Relaxed point defects in SeMg5S4 (R-3m)

Each is one defect in a periodic cell, named by the atoms that it adds and removes. Nearby atoms may have rearranged, and its site needn't be the most stable one. Unless it was free, the lattice is the bulk crystal's, which may come from another functional.

One S vacancy (Mg35S27Se7, charge -2), relaxed in r2SCAN+rVV10:
69
Lattice="-7.3547 -6.3694 0 1.8387 -9.5541 0 0 -2.1231 15.45" pbc="T T T"
Se -1.83 -3.193 -0.001
Se -3.611 -12.709 0.132
Se -0.059 -6.331 0.147
Se 0.011 -0.08 0.147
Mg -5.513 -13.801 1.609
Mg -3.638 -10.595 1.591
Mg -0.021 -10.628 1.618
Mg -5.497 -7.481 1.597
Mg -1.872 -7.422 1.593
Mg -3.656 -4.267 1.616
Mg 0.01 -4.227 1.622
S -3.671 -8.501 3.123
S -5.504 -11.673 3.158
S -1.809 -11.664 3.166
S -0.007 -8.501 3.166
S -5.506 -5.319 3.164
S -1.869 -5.302 3.171
S 0.007 -2.164 3.175
Mg -5.51 -13.805 4.66
Mg -3.673 -10.632 4.669
Mg 0.005 -10.623 4.679
Mg -5.521 -7.437 4.669
Mg -1.831 -7.436 4.664
Mg 0.005 -4.261 4.672
Mg -3.685 -4.249 4.674
S -5.517 -15.927 6.17
S -3.678 -12.729 6.174
S -5.494 -9.566 6.171
S -1.85 -9.568 6.174
S -3.671 -6.394 6.173
S 0.008 -6.362 6.17
S -1.851 -3.198 6.189
Mg -5.509 -13.797 7.728
Mg -1.81 -13.764 7.72
Mg -0.01 -10.625 7.734
Mg -5.511 -7.447 7.731
Mg -1.89 -7.434 7.713
Mg 0.019 -4.289 7.717
Mg -3.673 -10.619 7.753
S -3.609 -14.828 9.117
S -0.067 -8.453 9.109
S 0.001 -2.196 9.122
S -1.837 -5.312 9.248
S -5.511 -11.708 9.254
S -1.814 -11.658 9.265
S -3.712 -8.488 9.259
Mg -5.522 -14.091 10.79
Mg -1.829 -13.762 10.778
Mg -3.685 -10.607 10.786
Mg 0.273 -10.446 10.804
Mg -1.87 -7.434 10.773
Mg -5.801 -7.255 10.802
Mg 0.018 -4.26 10.778
S -3.716 -12.786 12.304
S 0.064 -12.679 12.307
S -5.557 -9.5 12.304
S -1.792 -9.547 12.304
S 0.022 -6.443 12.303
S -3.738 -6.314 12.304
Mg -5.523 -14.091 13.834
Mg -1.838 -13.776 13.835
Mg -3.684 -10.616 13.836
Mg 0.259 -10.469 13.839
Mg -1.853 -7.443 13.836
Mg -5.778 -7.282 13.839
Mg 0.023 -4.252 13.834
Se -5.503 -11.734 15.42
Se -1.788 -11.646 15.417
Se -3.725 -8.484 15.418

One S vacancy (Mg35S27Se7, charge -1, atomic moments summing to 0.3 μB), relaxed in r2SCAN+rVV10:
69
Lattice="-7.3547 -6.3694 0 1.8387 -9.5541 0 0 -2.1231 15.45" pbc="T T T"
Se -3.639 -12.722 0.079
Se -0.036 -6.35 0.084
Se 0.006 -0.046 0.083
Mg -5.513 -13.803 1.612
Mg -3.651 -10.602 1.594
Mg -0.01 -10.625 1.612
Mg -5.504 -7.464 1.597
Mg -1.862 -7.425 1.594
Mg -3.662 -4.261 1.61
Mg 0.006 -4.237 1.613
S -5.506 -11.677 3.147
S -3.671 -8.5 3.129
S -0.006 -8.499 3.15
S -1.823 -11.672 3.152
S -5.507 -5.318 3.15
S -1.85 -5.308 3.155
S 0.008 -2.146 3.155
Mg -5.512 -13.805 4.664
Mg -3.675 -10.625 4.669
Mg 0.005 -10.619 4.672
Mg -5.518 -7.435 4.668
Mg -1.835 -7.434 4.665
Mg 0.004 -4.254 4.669
Mg -3.678 -4.248 4.67
S -5.515 -15.925 6.183
S -3.678 -12.735 6.187
S -5.505 -9.561 6.185
S -1.845 -9.561 6.185
S -3.676 -6.378 6.185
S 0.002 -6.366 6.181
S -1.841 -3.19 6.192
Mg -5.515 -13.799 7.726
Mg -1.82 -13.775 7.722
Mg -3.673 -10.617 7.744
Mg -0.005 -10.623 7.73
Mg -5.512 -7.441 7.728
Mg -1.871 -7.433 7.719
Mg 0.014 -4.275 7.721
S -3.639 -14.842 9.173
S -0.039 -8.475 9.173
S 0.002 -2.166 9.178
S -5.509 -11.702 9.258
S -1.817 -11.662 9.269
S -3.703 -8.488 9.266
S -1.836 -5.31 9.254
Mg -5.521 -13.993 10.792
Mg -1.832 -13.774 10.779
Mg -3.685 -10.613 10.786
Mg 0.179 -10.511 10.801
Mg -1.861 -7.437 10.776
Mg -5.701 -7.317 10.798
Mg 0.017 -4.26 10.78
S -3.712 -12.778 12.306
S 0.045 -12.702 12.309
S -1.804 -9.557 12.306
S -5.545 -9.517 12.309
S 0.017 -6.42 12.307
S -3.716 -6.331 12.307
Mg -5.521 -13.989 13.83
Mg -1.839 -13.784 13.839
Mg -3.684 -10.618 13.839
Mg 0.169 -10.519 13.83
Mg -1.849 -7.441 13.841
Mg -5.685 -7.33 13.831
Mg 0.017 -4.252 13.838
Se -5.51 -11.716 15.427
Se -1.8 -11.655 15.422
Se -3.715 -8.484 15.42
Se -1.833 -5.309 15.444

One interstitial S atom (Mg35S29Se7, charge -2), loosely relaxed in r2SCAN+rVV10:
71
Lattice="-7.3547 -6.3694 0 1.8387 -9.5541 0 0 -2.1231 15.45" pbc="T T T"
Se -3.666 -6.35 0.007
Mg -0.004 -10.611 1.423
Mg 0.003 -4.247 1.424
Mg -3.685 -4.17 1.494
Mg -5.516 -13.804 1.624
Mg -3.76 -10.595 1.706
Mg -1.831 -7.471 1.72
Mg -5.465 -7.386 1.727
S -1.785 -3.154 2.514
S -5.693 -11.681 3.088
S 0.085 -8.64 3.096
S -3.652 -8.501 3.133
S -5.447 -5.169 3.097
S -2.276 -11.461 3.425
S -6.858 -8.272 3.506
S -1.903 -5.791 3.502
Mg 0.078 -10.823 4.458
Mg -0.189 -4.193 4.465
Mg -3.57 -4.121 4.521
Mg -5.513 -13.812 4.685
Mg -3.972 -10.545 4.744
Mg -1.737 -7.743 4.75
Mg -5.258 -7.191 4.762
S -1.838 -3.182 6.212
S -5.496 -15.878 6.268
S -3.722 -12.759 6.258
S -5.512 -9.561 6.347
S -1.84 -9.582 6.321
S 0.035 -6.418 6.264
S -3.666 -6.365 6.371
Mg -5.512 -13.809 7.728
Mg -1.872 -13.778 7.684
Mg -3.696 -10.631 7.74
Mg 0.036 -10.599 7.665
Mg -1.818 -7.461 7.737
Mg -5.517 -7.421 7.746
Mg 0.012 -4.291 7.663
S -1.829 -5.307 9.249
S -3.689 -14.855 9.299
S -5.513 -11.68 9.292
S -1.845 -11.687 9.253
S -3.674 -8.51 9.308
S -0.003 -8.514 9.291
S 0.002 -2.123 9.257
Mg -1.835 -13.798 10.731
Mg 0.003 -10.615 10.743
Mg -0.008 -4.251 10.727
Mg -5.521 -13.808 10.767
Mg -3.681 -10.617 10.771
Mg -5.531 -7.432 10.769
Mg -1.852 -7.424 10.751
S -0.003 -12.678 12.213
S -3.737 -6.382 12.224
S 0.031 -6.396 12.228
S -5.526 -15.923 12.326
S -3.691 -12.719 12.303
S -1.852 -9.564 12.304
S -5.52 -9.547 12.306
Mg -1.891 -13.767 13.747
Mg 0.026 -4.22 13.746
Mg -5.553 -13.781 13.834
Mg -3.685 -10.592 13.846
Mg -0.003 -10.643 13.828
Mg -1.86 -7.478 13.754
Mg -5.498 -7.407 13.84
Se -1.852 -5.306 14.946
Se -3.703 -14.821 15.427
Se -1.865 -11.681 15.43
Se -5.523 -11.645 15.429
Se -7.324 -8.499 15.432
Se -0.035 -8.52 15.433

One interstitial S atom (Mg35S29Se7, charge -1, atomic moments summing to 0.6 μB), loosely relaxed in r2SCAN+rVV10:
71
Lattice="-7.3547 -6.3694 0 1.8387 -9.5541 0 0 -2.1231 15.45" pbc="T T T"
Se -3.674 -12.72 0.03
Se -5.526 -9.571 0.041
Se -1.821 -9.555 0.038
Se -7.345 -6.394 0.031
Se -3.688 -6.353 0.038
Se -0.03 -6.371 0.037
S -1.845 -3.177 1.317
Mg -5.519 -13.802 1.621
Mg -3.625 -10.622 1.69
Mg 0.014 -10.461 1.732
Mg -5.543 -7.474 1.689
Mg -1.863 -7.386 1.692
Mg -3.817 -4.306 1.731
Mg 0.113 -4.334 1.733
S -5.507 -11.696 3.192
S -3.673 -8.492 3.174
S 0.021 -8.476 3.197
S -5.543 -5.303 3.194
S -1.962 -11.599 3.385
S -1.851 -5.452 3.384
S 0.135 -2.057 3.381
Mg -5.516 -13.795 4.725
Mg 0.012 -10.634 4.733
Mg -3.669 -4.224 4.736
Mg -0.021 -4.241 4.732
Mg -3.712 -10.582 4.755
Mg -1.845 -7.471 4.757
Mg -5.471 -7.41 4.755
S -5.521 -15.9 6.254
S -3.701 -12.744 6.255
S -5.505 -9.561 6.259
S -1.835 -9.529 6.26
S -3.698 -6.372 6.277
S 0.02 -6.372 6.267
S -1.837 -3.18 6.268
Mg 0.002 -10.607 7.744
Mg -5.515 -13.798 7.753
Mg -1.857 -13.786 7.75
Mg -3.68 -10.612 7.756
Mg -5.517 -7.429 7.756
Mg -1.837 -7.438 7.76
Mg 0.015 -4.254 7.753
S -1.858 -11.67 9.241
S -1.845 -5.312 9.234
S 0.018 -2.118 9.242
S -3.688 -14.851 9.256
S -5.497 -11.665 9.257
S -3.668 -8.506 9.257
S -0.007 -8.52 9.252
Mg -5.498 -13.835 10.752
Mg -1.815 -13.799 10.77
Mg -3.678 -10.615 10.778
Mg 0.01 -10.583 10.754
Mg -5.558 -7.439 10.756
Mg -1.849 -7.405 10.775
Mg -0.016 -4.27 10.765
S 0.015 -12.602 12.138
S -3.806 -6.423 12.134
S 0.116 -6.44 12.133
S -5.525 -15.927 12.346
S -3.713 -12.716 12.308
S -1.858 -9.587 12.308
S -5.483 -9.548 12.308
Mg -5.588 -13.796 13.835
Mg -2.012 -13.69 13.769
Mg 0.022 -10.673 13.835
Mg -1.858 -7.648 13.777
Mg -5.487 -7.382 13.831
Mg 0.181 -4.162 13.766
Mg -3.681 -10.62 13.893
Se -1.842 -5.325 14.328

One interstitial Se atom (Mg35S28Se8, charge -2), loosely relaxed in r2SCAN+rVV10:
71
Lattice="-7.3547 -6.3694 0 1.8387 -9.5541 0 0 -2.1231 15.45" pbc="T T T"
Se -3.675 -6.361 -0.001
Mg -0.018 -10.524 1.393
Mg 0.078 -4.3 1.391
Mg -3.757 -4.21 1.445
Mg -5.516 -13.804 1.624
Mg -3.744 -10.593 1.717
Mg -5.483 -7.405 1.742
Mg -1.841 -7.448 1.736
Se -1.786 -3.157 2.477
S -5.684 -11.688 3.091
S 0.094 -8.629 3.099
S -3.651 -8.497 3.131
S -5.454 -5.169 3.094
S -2.287 -11.434 3.463
S -6.836 -8.273 3.558
S -1.908 -5.808 3.553
Mg 0.098 -10.798 4.493
Mg -0.17 -4.214 4.497
Mg -3.578 -4.106 4.527
Mg -5.507 -13.807 4.692
Mg -3.986 -10.53 4.758
Mg -1.729 -7.767 4.763
Mg -5.231 -7.171 4.769
S -1.835 -3.184 6.23
S -5.497 -15.871 6.272
S -3.722 -12.763 6.264
S -1.836 -9.582 6.339
S 0.041 -6.415 6.272
S -5.507 -9.567 6.368
S -3.664 -6.367 6.392
Mg -5.51 -13.808 7.732
Mg -1.869 -13.775 7.687
Mg -3.694 -10.637 7.748
Mg 0.041 -10.603 7.674
Mg -1.813 -7.46 7.745
Mg -5.519 -7.422 7.75
Mg 0.011 -4.292 7.675
S -3.69 -14.855 9.297
S -5.512 -11.682 9.295
S -1.844 -11.688 9.256
S -3.674 -8.512 9.31
S -0.003 -8.517 9.291
S -1.827 -5.305 9.254
S 0.002 -2.124 9.261
Mg -1.838 -13.8 10.728
Mg 0.003 -10.612 10.738
Mg -1.852 -7.425 10.748
Mg -0.006 -4.255 10.728
Mg -5.519 -13.811 10.761
Mg -3.681 -10.618 10.765
Mg -5.535 -7.433 10.762
S -0.003 -12.67 12.199
S -3.749 -6.389 12.211
S 0.038 -6.403 12.217
S -5.529 -15.924 12.322
S -3.695 -12.717 12.298
S -1.855 -9.565 12.297
S -5.52 -9.548 12.301
Mg -1.896 -13.764 13.732
Mg -1.869 -7.484 13.741
Mg 0.027 -4.223 13.734
Mg -5.564 -13.781 13.817
Mg -0.003 -10.653 13.813
Mg -3.689 -10.591 13.828
Mg -5.499 -7.401 13.826
Se -1.859 -5.309 14.887
Se -3.72 -14.809 15.416
Se -1.878 -11.672 15.418
Se -5.515 -11.644 15.421
Se -7.314 -8.498 15.425
Se -0.043 -8.537 15.423

One interstitial Se atom (Mg35S28Se8, charge -1, atomic moments summing to 0.6 μB), loosely relaxed in r2SCAN+rVV10:
71
Lattice="-7.3547 -6.3694 0 1.8387 -9.5541 0 0 -2.1231 15.45" pbc="T T T"
Se -3.681 -12.718 0.032
Se -5.513 -9.575 0.029
Se -1.817 -9.542 0.032
Se -7.33 -6.377 0.027
Se -3.702 -6.358 0.037
Se -0.023 -6.381 0.029
Se -1.846 -3.169 1.307
Mg -5.517 -13.798 1.635
Mg -3.607 -10.621 1.7
Mg 0.028 -10.365 1.72
Mg -5.554 -7.494 1.7
Mg -1.874 -7.366 1.701
Mg 0.193 -4.369 1.724
Mg -3.886 -4.349 1.735
S -5.497 -11.707 3.211
S -3.675 -8.49 3.177
S 0.015 -8.455 3.211
S -5.556 -5.319 3.207
S -1.978 -11.594 3.403
S -1.862 -5.466 3.407
S 0.147 -2.058 3.402
Mg -5.519 -13.803 4.743
Mg 0.009 -10.642 4.731
Mg -3.673 -4.221 4.743
Mg -0.03 -4.243 4.737
Mg -3.716 -10.582 4.77
Mg -1.858 -7.478 4.774
Mg -5.474 -7.417 4.772
S -5.529 -15.902 6.266
S -3.702 -12.753 6.26
S -5.5 -9.564 6.266
S -1.839 -9.532 6.267
S -3.705 -6.373 6.28
S 0.016 -6.374 6.272
S -1.843 -3.181 6.276
Mg -0.002 -10.605 7.748
Mg -5.515 -13.795 7.755
Mg -1.862 -13.789 7.759
Mg -3.681 -10.622 7.761
Mg -5.521 -7.431 7.758
Mg -1.841 -7.439 7.769
Mg 0.017 -4.257 7.753
S -1.856 -11.675 9.245
S -1.837 -5.307 9.239
S 0.019 -2.122 9.238
S -3.697 -14.855 9.252
S -5.5 -11.662 9.256
S -3.673 -8.514 9.25
S 0 -8.511 9.251
Mg -5.483 -13.83 10.749
Mg 0.015 -10.571 10.743
Mg -5.561 -7.444 10.746
Mg -1.816 -13.804 10.773
Mg -3.678 -10.614 10.771
Mg -1.853 -7.406 10.776
Mg -0.008 -4.269 10.771
S 0.014 -12.589 12.113
S -3.82 -6.431 12.118
S 0.126 -6.45 12.12
S -5.521 -15.923 12.337
S -3.698 -12.707 12.306
S -1.857 -9.591 12.303
S -5.478 -9.544 12.305
Mg -5.585 -13.795 13.815
Mg -2.025 -13.679 13.779
Mg 0.034 -10.679 13.813
Mg -1.866 -7.671 13.782
Mg -5.481 -7.37 13.815
Mg 0.202 -4.147 13.771
Mg -3.679 -10.614 13.879
Se -1.835 -5.319 14.229

One interstitial Mg atom (Mg36S28Se7, charge +2), loosely relaxed in r2SCAN+rVV10:
71
Lattice="-7.3547 -6.3694 0 1.8387 -9.5541 0 0 -2.1231 15.45" pbc="T T T"
Se -3.675 -6.349 0.265
Mg -5.527 -13.741 1.55
Mg -3.708 -10.628 1.548
Mg -5.739 -7.532 1.472
Mg -1.618 -7.543 1.473
Mg 0.048 -4.24 1.549
Mg -3.673 -3.976 1.471
Mg 0 -10.6 1.584
S -3.792 -14.779 3.141
S -5.508 -11.662 3.136
S -1.841 -11.631 3.133
S -3.687 -8.62 3.14
S 0.038 -8.487 3.132
S -1.699 -5.239 3.144
S -0.024 -2.133 3.133
Mg -3.671 -6.355 3.185
Mg -5.52 -13.742 4.726
Mg -3.704 -10.624 4.728
Mg 0.002 -10.6 4.696
Mg 0.05 -4.243 4.726
Mg -5.75 -7.538 4.784
Mg -1.605 -7.547 4.783
Mg -3.665 -3.965 4.786
S -3.677 -6.349 5.942
S -5.548 -15.893 6.222
S -3.685 -12.698 6.235
S -5.528 -9.553 6.238
S -1.831 -9.56 6.215
S 0.027 -6.354 6.236
S -1.809 -3.145 6.218
Mg -5.517 -13.781 7.781
Mg -1.826 -13.76 7.761
Mg -3.67 -10.594 7.785
Mg 0 -10.598 7.769
Mg -5.53 -7.412 7.765
Mg -1.834 -7.426 7.764
Mg 0.001 -4.226 7.781
S -3.652 -14.85 9.225
S -3.678 -8.454 9.238
S -1.862 -5.303 9.226
S -5.511 -11.649 9.274
S -1.838 -11.648 9.269
S -0.001 -8.477 9.265
S 0.006 -2.112 9.267
Mg -5.52 -13.779 10.773
Mg -1.841 -13.773 10.776
Mg -3.674 -10.596 10.803
Mg 0.004 -10.592 10.778
Mg -5.522 -7.408 10.791
Mg -1.836 -7.408 10.791
Mg -0.003 -4.227 10.783
S -5.521 -15.899 12.292
S -3.681 -12.722 12.291
S -0.003 -12.714 12.288
S -5.499 -9.515 12.344
S -1.862 -9.519 12.347
S -3.681 -6.365 12.339
S -0.008 -6.338 12.293
Mg -5.52 -13.777 13.761
Mg -1.831 -13.783 13.785
Mg -3.672 -10.593 13.835
Mg -0.014 -10.598 13.786
Mg -5.526 -7.413 13.833
Mg -1.843 -7.4 13.833
Mg -0.003 -4.211 13.788
Se -3.7 -14.834 15.399
Se -5.513 -11.68 15.395
Se -1.846 -11.695 15.418
Se 1.8 -11.633 15.416
Se 0.018 -8.462 15.397
Se -1.799 -5.273 15.419

S in place of one Mg atom (Mg34S29Se7, charge +2), loosely relaxed in r2SCAN+rVV10:
70
Lattice="-7.3547 -6.3694 0 1.8387 -9.5541 0 0 -2.1231 15.45" pbc="T T T"
Se -3.618 -6.343 0
Se -5.511 -15.814 0.148
Se -3.793 -12.796 0.141
Se 0.067 -6.44 0.122
S -5.509 -13.819 1.429
Mg -3.694 -10.571 1.673
Mg -0.042 -10.646 1.68
Mg -5.466 -7.456 1.678
Mg -1.875 -7.47 1.672
Mg -3.625 -4.261 1.678
Mg -0.005 -4.208 1.669
S -5.512 -11.666 3.114
S -0.014 -8.507 3.112
S -5.498 -5.317 3.112
S -1.831 -5.312 3.146
S -1.834 -11.684 3.154
S -3.677 -8.503 3.163
S 0.001 -2.132 3.151
Mg -5.513 -13.803 4.635
Mg -3.654 -10.626 4.719
Mg 0.012 -10.642 4.713
Mg -5.538 -7.461 4.716
Mg -1.849 -7.407 4.714
Mg -3.653 -4.227 4.712
Mg -0.021 -4.244 4.707
S -5.516 -15.92 6.182
S -3.678 -12.742 6.19
S -5.517 -9.574 6.196
S -1.825 -9.545 6.192
S -3.7 -6.361 6.188
S 0.003 -6.371 6.184
S -1.842 -3.184 6.219
Mg -5.516 -13.803 7.702
Mg -1.843 -13.799 7.721
Mg -3.676 -10.621 7.733
Mg 0.007 -10.612 7.726
Mg -5.522 -7.435 7.723
Mg -1.84 -7.43 7.715
Mg 0.002 -4.255 7.717
S -3.683 -14.869 9.248
S 0.005 -8.495 9.249
S -5.515 -11.684 9.265
S -1.838 -11.673 9.267
S -3.679 -8.495 9.263
S -1.837 -5.317 9.258
S 0.005 -2.121 9.253
Mg -5.503 -13.82 10.741
Mg -1.85 -13.792 10.714
Mg 0.009 -10.594 10.747
Mg -5.539 -7.434 10.747
Mg -1.846 -7.448 10.719
Mg 0.01 -4.243 10.716
Mg -3.68 -10.618 10.764
S -3.673 -12.749 12.332
S 0.053 -12.716 12.3
S -5.535 -9.554 12.338
S -1.844 -9.539 12.332
S -0.023 -6.424 12.297
S -3.723 -6.323 12.308
S -5.521 -15.922 12.364
Mg -1.734 -13.724 13.708
Mg -1.949 -7.372 13.719
Mg 0.011 -4.374 13.707
Mg -5.522 -13.761 13.778
Mg -3.682 -10.613 13.832
Mg -0.046 -10.629 13.782
Mg -5.486 -7.453 13.779
Se -1.868 -11.739 15.436
Se -5.56 -11.636 15.437
Se -1.834 -5.29 15.413

S in place of one Mg atom (Mg34S29Se7, charge -2), loosely relaxed in r2SCAN+rVV10:
70
Lattice="-7.3547 -6.3694 0 1.8387 -9.5541 0 0 -2.1231 15.45" pbc="T T T"
Se -5.48 -9.602 0.026
Se -1.809 -9.537 0.041
Se -3.602 -6.394 0.039
Se -1.783 -3.235 0.073
S 0.372 -6.55 1.187
Mg -5.535 -7.379 1.622
Mg -3.72 -10.73 1.674
Mg 0.055 -10.526 1.673
Mg -3.733 -4.259 1.655
Mg -1.795 -7.453 1.763
Mg 0.052 -4.229 1.76
S -1.833 -11.704 3.162
S -3.674 -8.486 3.164
S -5.459 -5.36 3.199
S 0.012 -2.105 3.186
S -1.875 -5.273 3.289
S -5.437 -11.522 3.397
S -0.11 -8.644 3.396
Mg -5.52 -13.805 4.381
Mg -0.026 -10.668 4.733
Mg -3.635 -10.574 4.728
Mg -5.487 -7.41 4.683
Mg -1.847 -7.439 4.737
Mg -3.712 -4.283 4.69
Mg 0.027 -4.233 4.741
S -5.504 -15.942 6.234
S -3.646 -12.747 6.227
S -1.834 -3.179 6.242
S -1.869 -9.574 6.298
S -5.509 -9.516 6.288
S -3.663 -6.387 6.268
S 0.004 -6.366 6.253
Mg -5.49 -13.809 7.634
Mg -1.841 -13.795 7.726
Mg -3.67 -10.637 7.745
Mg 0.024 -10.625 7.739
Mg -5.519 -7.428 7.732
Mg -1.826 -7.424 7.747
Mg 0.01 -4.259 7.743
S -3.653 -14.861 9.235
S -5.488 -11.684 9.244
S 0.024 -8.497 9.232
S -1.812 -11.701 9.263
S -3.677 -8.491 9.269
S -1.835 -5.312 9.256
S 0.008 -2.155 9.267
Mg -5.501 -13.822 10.732
Mg -1.831 -13.815 10.775
Mg -3.67 -10.605 10.769
Mg 0.008 -10.608 10.765
Mg -5.49 -7.46 10.767
Mg -1.809 -7.446 10.77
Mg 0.038 -4.251 10.781
S -5.428 -15.98 12.153
S -1.878 -9.59 12.196
S 0.026 -6.308 12.191
S -0.002 -12.801 12.284
S -3.625 -12.714 12.277
S -5.482 -9.562 12.323
S -3.676 -6.369 12.285
Mg -5.289 -13.74 13.767
Mg 0.046 -10.866 13.789
Mg -2.004 -7.31 13.804
Mg -1.819 -13.82 13.92
Mg -3.629 -10.597 13.863
Mg -5.562 -7.427 13.887
Mg 0.048 -4.286 13.886
Se 0.015 -8.513 14.544
Se -3.628 -14.868 15.401
Se -7.342 -8.549 15.402

S in place of one Mg atom (Mg34S29Se7, charge -4), loosely relaxed in r2SCAN+rVV10:
70
Lattice="-7.3547 -6.3694 0 1.8387 -9.5541 0 0 -2.1231 15.45" pbc="T T T"
Se -3.701 -12.758 0.001
Se -7.334 -6.373 0.025
Se -3.65 -6.411 0.034
Se 0.047 -6.378 0
Se -1.814 -3.189 0.013
Mg -3.703 -10.635 1.567
Mg 0.022 -10.603 1.591
Mg -5.519 -7.441 1.6
Mg -1.793 -7.438 1.595
Mg -3.698 -4.276 1.589
Mg 0.042 -4.259 1.583
Mg -5.526 -13.799 1.817
S -1.825 -11.662 2.962
S 0.002 -2.197 3
S -5.536 -11.617 3.082
S -3.69 -8.461 3.097
S -0.082 -8.495 3.079
S -5.497 -5.336 3.118
S -1.868 -5.292 3.085
Mg -0.229 -10.739 4.596
Mg -3.762 -10.428 4.585
Mg -5.594 -7.459 4.661
Mg -1.844 -7.365 4.667
Mg -3.675 -4.248 4.67
Mg -0.045 -4.203 4.671
Mg -5.486 -13.815 5.456
S -3.461 -12.379 5.825
S 1.586 -9.901 5.805
S -0.175 -6.252 6.129
S -5.574 -9.518 6.171
S -1.9 -9.439 6.17
S -3.786 -6.345 6.203
S -1.914 -3.22 6.188
Mg -0.034 -10.532 7.649
S -4.779 -14.249 7.658
Mg -3.753 -10.595 7.662
Mg -0.029 -4.235 7.721
Mg -2.403 -13.785 7.765
Mg -1.855 -7.364 7.75
Mg -5.801 -6.978 7.782
S -1.867 -11.711 9.227
S -0.038 -2.051 9.244
S -5.516 -11.46 9.34
S -3.676 -8.519 9.271
S -1.763 -5.284 9.311
S -0.211 -8.566 9.351
S -3.251 -15.089 9.898
Mg -5.395 -13.873 9.889
Mg -3.636 -10.626 10.757
Mg -0.002 -10.571 10.776
Mg -1.875 -7.418 10.817
Mg 0.043 -4.28 10.797
Mg -1.637 -13.719 10.851
Mg -5.482 -7.627 10.852
S 0.065 -12.724 12.347
S 0.012 -6.36 12.345
S -5.513 -16.008 12.371
S -3.571 -12.698 12.367
S -5.494 -9.569 12.393
S -1.825 -9.582 12.37
S -3.55 -6.458 12.547
Mg -5.464 -13.816 13.611
Mg -3.623 -10.647 13.833
Mg -1.838 -13.84 13.875
Mg 0.048 -10.604 13.852
Mg -5.494 -7.438 13.878
Mg -1.757 -7.442 13.891
Mg 0.01 -4.291 13.859
Se -5.483 -11.697 15.4
Se -1.809 -11.687 15.435

S in place of one Mg atom (Mg34S29Se7, charge +1, atomic moments summing to 0.7 μB), loosely relaxed in r2SCAN+rVV10:
70
Lattice="-7.3547 -6.3694 0 1.8387 -9.5541 0 0 -2.1231 15.45" pbc="T T T"
Se -3.713 -6.325 0.013
Se -3.812 -12.784 0.14
Se 1.808 -9.427 0.142
S -5.429 -13.859 1.349
Mg -1.827 -7.44 1.635
Mg 0 -4.258 1.634
Mg -3.71 -10.566 1.688
Mg -0.061 -10.627 1.695
Mg -5.47 -7.434 1.712
Mg -3.634 -4.282 1.712
S -5.494 -11.646 3.14
S -0.021 -8.528 3.138
S -1.791 -5.325 3.146
S 0.014 -2.133 3.145
S -1.834 -11.704 3.161
S -3.646 -8.508 3.163
S -5.365 -5.394 3.27
Mg -5.462 -13.831 4.548
Mg -3.653 -10.64 4.707
Mg 0.023 -10.633 4.699
Mg -5.486 -7.465 4.729
Mg -1.811 -7.444 4.699
Mg -3.623 -4.271 4.728
Mg 0.027 -4.249 4.68
S -5.503 -15.932 6.197
S -3.659 -12.748 6.203
S -5.499 -9.572 6.212
S -1.817 -9.571 6.215
S -3.642 -6.388 6.245
S 0.029 -6.38 6.179
S -1.822 -3.197 6.213
Mg -5.504 -13.807 7.675
Mg -3.663 -10.632 7.728
Mg 0.023 -10.623 7.719
Mg -5.507 -7.439 7.728
Mg -1.817 -7.438 7.716
Mg -3.67 -4.25 7.726
Mg 0.008 -4.268 7.705
S 0.006 -8.503 9.246
S -3.68 -14.87 9.257
S -5.508 -11.68 9.254
S -1.832 -11.681 9.265
S -3.681 -8.502 9.27
S -1.837 -5.31 9.26
S 0.008 -2.126 9.255
Mg -5.511 -13.808 10.738
Mg -1.853 -13.79 10.731
Mg -1.856 -7.444 10.731
Mg 0.004 -4.245 10.719
Mg -3.686 -10.623 10.768
Mg -0.002 -10.595 10.753
Mg -5.539 -7.43 10.754
S -0.038 -6.387 12.25
S -5.532 -15.91 12.342
S -3.699 -12.755 12.341
S 0.037 -12.697 12.309
S -5.553 -9.551 12.336
S -1.888 -9.541 12.288
S -3.717 -6.322 12.323
Mg -1.747 -13.705 13.722
Mg -0.017 -4.376 13.717
Mg -5.599 -13.759 13.798
Mg -3.705 -10.597 13.842
Mg -0.091 -10.569 13.799
Mg -5.51 -7.444 13.778
Mg -1.932 -7.385 13.777
Se -1.909 -11.721 15.439
Se -5.584 -11.619 15.437
Se -0.14 -8.439 15.352
Se -1.874 -5.226 15.425
